Relaxed surfaces of BaAgLiSnS4 (I-4)

Miller indices refer to the conventional cell with roughly a = 6.8 Å, c = 8.1 Å. A slab's termination, or an adsorbate's site, needn't be the most stable one. Unless it was free, the lattice is the bulk crystal's, which may come from another functional.

A (100) slab (4 Ag, 4 Ba, 4 Li, 16 S and 4 Sn atoms), relaxed in r2SCAN+rVV10:
32
Lattice="6.8457 0 0 0 8.2006 0 0 0 28.9267" pbc="T T F"
S 5.412 2.549 7.864
S 1.215 5.67 7.892
Sn 6.737 4.121 9.083
Ba 6.767 8.198 9.319
Ag 3.532 2.541 9.422
Li 2.998 5.635 9.466
S 1.37 2.775 10.541
S 5.253 5.455 10.492
S 1.99 6.831 11.363
S 4.901 1.345 11.487
Ag 6.715 6.259 12.635
Li 0.065 2.012 12.718
Ba 3.422 4.071 12.796
Sn 3.409 8.185 12.759
S 2.017 1.395 14.093
S 4.725 6.759 14.172
S 5.543 2.658 14.755
S 1.406 5.496 14.834
Ba 0.001 8.172 16.131
Sn 0.014 4.084 16.168
Li 3.358 6.112 16.209
Ag 3.554 2.159 16.292
S 5.368 5.445 17.439
S 1.433 2.731 17.564
S 5.016 1.355 18.435
S 2.053 6.875 18.385
Li 0.425 1.535 19.461
Ag 6.736 6.641 19.505
Ba 3.502 4.098 19.608
Sn 3.532 0.02 19.843
S 2.208 1.57 21.035
S 4.856 6.649 21.063

A (001) slab (6 Ag, 6 Ba, 6 Li, 24 S and 6 Sn atoms), relaxed in r2SCAN+rVV10 with the first 20 atoms held:
48
Lattice="6.8457 0 0 0 13.6914 0 0 0 28.1008" pbc="T T F"
Ag 3.423 0 12
Li 0 3.423 12
Ag 3.423 6.846 12
Li 0 10.269 12
S 5.512 1.429 12.667
S 1.334 5.417 12.667
S 5.512 8.275 12.667
S 1.334 12.262 12.667
Sn 0 0 14.05
Ba 3.423 3.423 14.05
Sn 0 6.846 14.05
Ba 3.423 10.269 14.05
S 1.429 1.334 15.434
S 5.417 5.512 15.434
S 1.429 8.179 15.434
S 5.417 12.358 15.434
Li 3.423 0 16.101
Ag 0 3.423 16.101
Li 3.423 6.846 16.101
Ag 0 10.269 16.101
Li 3.534 13.676 8.015
S 1.819 4.672 8.455
S 4.796 1.908 8.57
Ag 6.754 3.279 8.594
S 4.901 8.894 8.571
S 2.205 11.929 8.627
Sn 3.322 3.421 9.836
Sn 3.513 10.284 9.815
Ba 0.011 7.005 9.974
Ba 0.012 13.536 10.136
S 4.824 4.76 11.144
S 1.989 2.053 11.288
S 2.036 9.006 11.288
S 4.83 11.588 11.413
S 4.744 2.002 16.677
S 2.146 4.765 16.767
S 2.046 11.729 16.777
S 4.805 8.899 17.146
Ba 6.813 0.161 18.03
Ba 0.058 6.586 18.134
Sn 3.542 3.421 18.258
Sn 3.183 10.286 18.335
Li 6.346 10.087 18.925
Ag 3.441 0.014 19.513
S 2.082 1.932 19.491
S 5.002 4.686 19.537
S 1.548 9.08 19.529
S 4.724 11.713 19.593

A (101) slab (6 Ag, 6 Ba, 6 Li, 24 S and 6 Sn atoms), relaxed in r2SCAN+rVV10 with the first 22 atoms held:
48
Lattice="6.8457 0 0 0 10.6824 0 0 0 31.5658" pbc="T T F"
S 5.417 3.355 12.438
S 1.994 8.696 12.438
Ba 3.423 0.954 13.155
Ba 0 6.295 13.155
S 2.089 3.956 13.799
S 5.512 9.297 13.799
Ag 0 2.528 14.469
Ag 3.423 7.869 14.469
S 1.429 0.677 15.645
S 4.852 6.018 15.645
Sn 3.423 4.102 15.783
Sn 0 9.443 15.783
S 4.757 2.124 15.994
S 1.334 7.465 15.994
Li 3.423 0.334 17.097
Li 0 5.676 17.097
S 1.994 4.309 17.693
S 5.417 9.65 17.693
Ba 0 1.908 18.411
Ba 3.423 7.249 18.411
S 5.512 4.91 19.055
S 2.089 10.251 19.055
Ba 6.724 0.166 8.25
S 5.453 3.019 8.491
S 1.906 8.577 8.531
Ag 3.54 2.019 9.646
Ag 0.132 7.25 9.594
S 1.457 5.136 10.386
Sn 6.797 3.32 10.463
Sn 3.348 8.475 10.457
S 4.821 10.397 10.485
S 1.387 1.332 10.625
S 4.823 6.606 10.593
Li 3.453 4.735 11.715
Li 0.001 10.021 11.883
Ag 3.421 3.561 19.759
Ag 0.15 8.782 19.834
S 4.945 1.498 20.946
S 1.532 6.829 20.988
Sn 6.774 5.077 21.108
Sn 3.447 10.266 21.059
S 1.31 3.054 21.186
S 4.878 8.379 21.155
Li 0.33 0.858 21.804
Li 3.665 6.662 22.174
S 5.297 5.061 22.987
S 2.129 10.564 23.025
Ba 3.424 2.677 23.266

A (301) slab (5 Ag, 5 Ba, 5 Li, 20 S and 5 Sn atoms), relaxed in r2SCAN+rVV10 with the first 17 atoms held:
40
Lattice="6.8457 0 0 3.4229 12.7682 0 0 0 27.9968" pbc="T T F"
Sn 6.846 10.015 11.846
S 2.089 4.198 12.297
Li 3.423 11.991 12.396
Ba 3.423 1.197 12.945
S 8.179 8.3 12.852
S 4.852 6.838 13.13
Ag 6.846 3.173 13.495
S 5.417 10.99 13.502
Sn 3.423 5.148 14.044
S 8.935 12.099 14.495
Li 6.846 7.123 14.594
S 4.757 3.432 15.05
Ba 3.423 9.098 15.144
S 1.429 1.97 15.329
S 1.994 6.123 15.7
Ag 6.846 11.073 15.693
Sn 6.846 0.28 16.243
S 5.607 1.088 7.696
S 1.296 4.199 8.596
Ba 3.594 11.274 8.775
Ag 3.737 0.703 9.259
Sn 6.845 2.369 9.317
S 5.432 9.054 10.056
Li 3.052 3.677 10.17
S 1.526 0.703 10.353
Ba 6.813 6.004 10.92
S 8.34 11.646 10.876
S 5.312 3.11 11.028
Ag 3.539 8.444 11.615
S 5.46 7.095 16.534
Li 3.615 1.793 16.555
S 4.789 11.331 17.109
Ba 6.825 4.322 17.321
S 8.208 9.718 17.445
S 5.524 1.378 17.867
Sn 6.662 8.093 18.379
Li 3.416 10.273 18.761
S 7.926 6.313 19.407
Ag 3.183 7.421 19.428
S 4.999 8.87 19.914
